Relaxed structures from a DFT study of gaseous GaH; name: gallium monohydride

They can include metastable forms and fragments. An ion may have rearranged or come apart. Learned potentials proposed many of the starting structures.

The neutral form of GaH (1 Ga and 1 H atoms, singlet), relaxed in ωB97X-D3(BJ):
2
pbc="F F F"
Ga 0.639 -0.263 -0.471
H -0.639 0.263 0.471

The cation of GaH (1 Ga and 1 H atoms, charge +1, doublet), relaxed in ωB97X-D3(BJ):
2
pbc="F F F"
Ga 0.62 -0.247 -0.478
H -0.62 0.247 0.478

The anion of GaH (1 Ga and 1 H atoms, charge -1, doublet), relaxed in ωB97X-D3(BJ):
2
pbc="F F F"
Ga 0.647 -0.262 -0.493
H -0.647 0.262 0.493
